Relaxed point defects in SrCa2ZnCu2Si3 (Cmcm)

Each is one defect in a periodic cell, named by the atoms that it adds and removes. Nearby atoms may have rearranged, and its site needn't be the most stable one. Unless it was free, the lattice is the bulk crystal's, which may come from another functional.

One Sr vacancy (Ca12Cu12Si18Sr5Zn6), relaxed in LDA:
53
Lattice="-6.0065 3.4804 8.6584 6.0065 3.4804 8.6584 0 13.9216 8.6584" pbc="T T T"
Zn 0 2.264 2.059
Sr 0 6.961 4.329
Zn 0 4.627 6.506
Si -2.072 5.816 6.499
Si 2.072 5.816 6.499
Si 0 9.282 6.504
Ca -2.056 3.48 8.658
Ca 2.056 3.48 8.658
Ca -3.976 6.941 8.659
Ca 3.976 6.941 8.659
Sr 0 6.968 8.665
Si -3.919 4.614 10.82
Si 3.919 4.614 10.82
Si 0 4.668 10.831
Cu -1.999 5.806 10.831
Cu 1.999 5.806 10.831
Si -2.072 8.112 10.826
Si 2.072 8.112 10.826
Cu -4.013 9.277 10.815
Zn 0 9.312 10.826
Cu 4.013 9.277 10.815
Si 0 11.658 10.759
Cu -1.991 12.769 10.79
Cu 1.991 12.769 10.79
Ca -3.989 6.966 12.978
Sr 0 6.968 13.011
Ca 3.989 6.966 12.978
Ca -2.045 10.441 12.988
Ca 2.045 10.441 12.988
Ca -3.989 13.917 12.998
Sr 0 13.914 12.964
Ca 3.989 13.917 12.998
Zn 0 11.57 15.149
Si -2.072 12.771 15.149
Si 2.072 12.771 15.149
Cu -1.999 15.077 15.144
Cu 1.999 15.077 15.144
Si 0 16.215 15.144
Cu -1.991 8.113 15.185
Cu 1.991 8.113 15.185
Si 0 9.224 15.216
Cu -4.013 11.605 15.16
Cu 4.013 11.605 15.16
Si -3.919 16.268 15.155
Si 3.919 16.268 15.155
Ca -3.976 13.941 17.316
Sr 0 13.915 17.31
Ca 3.976 13.941 17.316
Si 0 11.601 19.471
Si -2.072 15.067 19.476
Si 2.072 15.067 19.476
Zn 0 16.255 19.469
Zn 0 18.618 23.916

One Ca vacancy (Ca11Cu12Si18Sr6Zn6), relaxed in LDA:
53
Lattice="-6.0065 3.4804 8.6584 6.0065 3.4804 8.6584 0 13.9216 8.6584" pbc="T T T"
Zn 0.018 2.329 2.179
Si -2.09 5.833 6.438
Zn -0.037 4.611 6.506
Si 2.071 5.808 6.509
Si 0.002 9.252 6.515
Sr -5.938 3.48 8.658
Ca 2.027 3.48 8.658
Ca -3.962 6.946 8.661
Sr -0.033 6.914 8.665
Ca 3.978 6.956 8.669
Si -3.906 4.621 10.846
Si 3.943 4.624 10.805
Cu 2.009 5.8 10.84
Si -2.078 8.12 10.818
Si 2.067 8.105 10.806
Cu -4.013 9.291 10.795
Zn -0.001 9.287 10.79
Cu 4.005 9.276 10.83
Si -0.005 11.617 10.811
Cu -1.998 12.763 10.793
Si 0.012 4.678 10.895
Cu -1.992 5.806 10.879
Cu 2.004 12.764 10.854
Ca -3.961 6.982 12.989
Sr -0.005 6.99 12.997
Ca 3.98 6.963 12.97
Sr -5.985 10.441 12.988
Ca -2.037 10.441 12.988
Ca 1.995 10.441 12.988
Ca -3.961 13.9 12.986
Sr -0.005 13.892 12.978
Ca 3.98 13.919 13.005
Cu 2.004 8.118 15.121
Cu 4.005 11.606 15.145
Cu -1.992 15.077 15.096
Cu 2.009 15.083 15.135
Si 0.012 16.204 15.08
Si -3.906 16.261 15.129
Cu -1.998 8.119 15.182
Si -0.005 9.265 15.164
Cu -4.013 11.592 15.18
Zn -0.001 11.595 15.185
Si -2.078 12.763 15.157
Si 2.067 12.778 15.169
Si 3.943 16.258 15.17
Ca -3.962 13.937 17.314
Ca 3.978 13.926 17.306
Sr -0.033 13.968 17.31
Si 0.002 11.63 19.46
Si -2.09 15.049 19.537
Si 2.071 15.074 19.466
Zn -0.037 16.271 19.469
Zn 0.018 18.554 23.796

One Cu vacancy (Ca12Cu11Si18Sr6Zn6), relaxed in LDA:
53
Lattice="-6.0065 3.4804 8.6584 6.0065 3.4804 8.6584 0 13.9216 8.6584" pbc="T T T"
Zn 0.025 2.332 2.163
Sr -0.004 6.958 4.341
Zn -0.005 4.629 6.505
Si -2.082 5.809 6.518
Si 2.064 5.814 6.511
Si -0.003 9.246 6.515
Sr -0.048 6.936 8.711
Ca -3.971 6.967 8.677
Ca 3.97 6.955 8.661
Si 0.069 4.604 10.828
Si 3.94 4.63 10.816
Si -3.895 4.651 10.823
Cu 2.005 5.804 10.823
Si 2.075 8.114 10.823
Si -2.094 8.218 10.826
Cu -4.046 9.294 10.825
Zn 0.008 9.304 10.824
Cu 3.996 9.28 10.825
Si 0.014 11.638 10.818
Cu -1.985 12.77 10.819
Cu 2.016 12.789 10.821
Sr -0.044 6.939 12.942
Ca -3.973 6.97 12.972
Ca 3.97 6.955 12.985
Ca 2.027 10.44 12.988
Ca -2.032 10.463 13.002
Ca -3.963 13.908 12.994
Sr 0.007 13.926 12.983
Ca 3.982 13.914 12.979
Cu -2.005 8.12 15.14
Cu 1.992 8.114 15.137
Si -0.003 9.251 15.133
Cu 1.998 15.079 15.139
Si -0.003 16.217 15.145
Si -3.935 16.255 15.139
Si 3.932 16.256 15.131
Cu -4.014 11.595 15.179
Zn 0 11.587 15.156
Cu 4.004 11.594 15.167
Si -2.077 12.772 15.155
Si 2.073 12.772 15.152
Cu -2.001 15.078 15.152
Sr 0.01 6.969 17.309
Ca -3.98 13.923 17.318
Sr -0.002 13.919 17.311
Ca 3.978 13.942 17.302
Ca -2.028 17.396 17.326
Ca 2.041 17.391 17.306
Si -0.033 11.629 19.484
Si -2.079 15.046 19.481
Si 2.091 15.071 19.48
Zn -0.005 16.219 19.481
Zn 0.001 18.547 23.795

One Zn vacancy (Ca12Cu12Si18Sr6Zn5), relaxed in LDA:
53
Lattice="-6.0065 3.4804 8.6584 6.0065 3.4804 8.6584 0 13.9216 8.6584" pbc="T T T"
Sr 0 0.084 0.077
Sr 0 6.956 4.328
Zn 0 4.634 6.464
Si -2.082 5.819 6.491
Si 2.082 5.819 6.491
Si 0 9.261 6.501
Ca -3.989 6.944 8.696
Ca 3.989 6.944 8.696
Sr 0 6.955 8.654
Si -3.81 4.579 10.829
Si 0 4.643 10.825
Si 3.81 4.579 10.829
Cu -1.964 5.824 10.824
Cu 1.964 5.824 10.824
Si -2.06 8.126 10.821
Si 2.06 8.126 10.821
Cu -4.024 9.262 10.822
Zn 0 9.299 10.821
Cu 4.024 9.262 10.822
Si 0 11.622 10.819
Cu -2.005 12.751 10.823
Cu 2.005 12.751 10.823
Ca -3.98 6.941 12.95
Ca 3.98 6.941 12.95
Sr 0 13.992 12.92
Sr 0 6.961 12.998
Ca -2.033 10.449 12.98
Ca 2.033 10.449 12.98
Ca -4.006 13.908 13.017
Ca 4.006 13.908 13.017
Zn 0 11.605 15.132
Si -2.073 12.78 15.138
Si 2.073 12.78 15.138
Cu -2.003 15.085 15.135
Cu 2.003 15.085 15.135
Si 0 16.217 15.13
Cu -1.995 8.124 15.163
Cu 1.995 8.124 15.163
Si 0 9.268 15.166
Cu -4.004 11.601 15.163
Cu 4.004 11.601 15.163
Si -3.937 16.267 15.172
Si 3.937 16.267 15.172
Ca -3.969 13.927 17.322
Sr 0 13.908 17.308
Ca 3.969 13.927 17.322
Ca -2.008 17.388 17.29
Ca 2.008 17.388 17.29
Si 0 11.575 19.485
Si -2.066 15.059 19.477
Si 2.066 15.059 19.477
Zn 0 16.234 19.478
Zn 0 18.568 23.86

One Si vacancy (Ca12Cu12Si17Sr6Zn6), relaxed in LDA:
53
Lattice="-6.0065 3.4804 8.6584 6.0065 3.4804 8.6584 0 13.9216 8.6584" pbc="T T T"
Zn 0 2.409 2.16
Zn 0 4.609 6.438
Si -2.063 5.796 6.434
Si 2.063 5.796 6.434
Si 0 9.236 6.455
Ca -3.89 6.925 8.636
Ca 3.89 6.925 8.636
Sr 0 6.951 8.624
Ca -2.029 3.48 8.654
Ca 2.029 3.48 8.654
Sr 0 13.915 8.671
Si -3.934 4.659 10.824
Si 0 4.67 10.819
Si 3.934 4.659 10.824
Cu -1.979 5.777 10.82
Cu 1.979 5.777 10.82
Si -2.041 8.055 10.819
Si 2.041 8.055 10.819
Zn 0 9.296 10.823
Cu -3.837 9.385 10.817
Cu 3.837 9.385 10.817
Si 0 11.632 10.836
Cu -1.987 12.788 10.832
Cu 1.987 12.788 10.832
Ca -3.897 6.92 12.998
Ca 3.897 6.92 12.998
Sr 0 6.963 13.01
Ca -2.011 10.457 13.002
Ca 2.011 10.457 13.002
Ca -3.97 13.92 12.995
Sr 0 13.917 12.999
Ca 3.97 13.92 12.995
Cu -4.008 11.584 15.117
Cu 4.008 11.584 15.117
Si 0 16.201 15.135
Cu -1.999 8.113 15.161
Cu 1.999 8.113 15.161
Si 0 9.258 15.206
Zn 0 11.59 15.21
Si -2.073 12.767 15.194
Si 2.073 12.767 15.194
Cu -2 15.069 15.179
Cu 2 15.069 15.179
Si -3.937 16.247 15.173
Si 3.937 16.247 15.173
Ca -3.995 13.928 17.31
Ca 3.995 13.928 17.31
Sr 0 13.9 17.375
Si -2.066 15.135 19.482
Si 2.066 15.135 19.482
Zn 0 16.28 19.486
Sr 0 13.886 21.571
Zn 0 18.536 23.803
